Relaxed crystal structures

Na2Zn2S3 (P21/c), relaxed in r2SCAN:
{"group": "P2_1/c", "cell": {"a": 6.901, "b": 7.103, "c": 6.916, "beta": 118.3}, "sites": [["Na", "4e", 0.1417, 0.1645, 0.4045], ["Zn", "4e", 0.3432, 0.6157, 0.5708], ["S", "2a", 0, 0, 0], ["S", "4e", 0.3645, 0.5968, 0.2378]]}
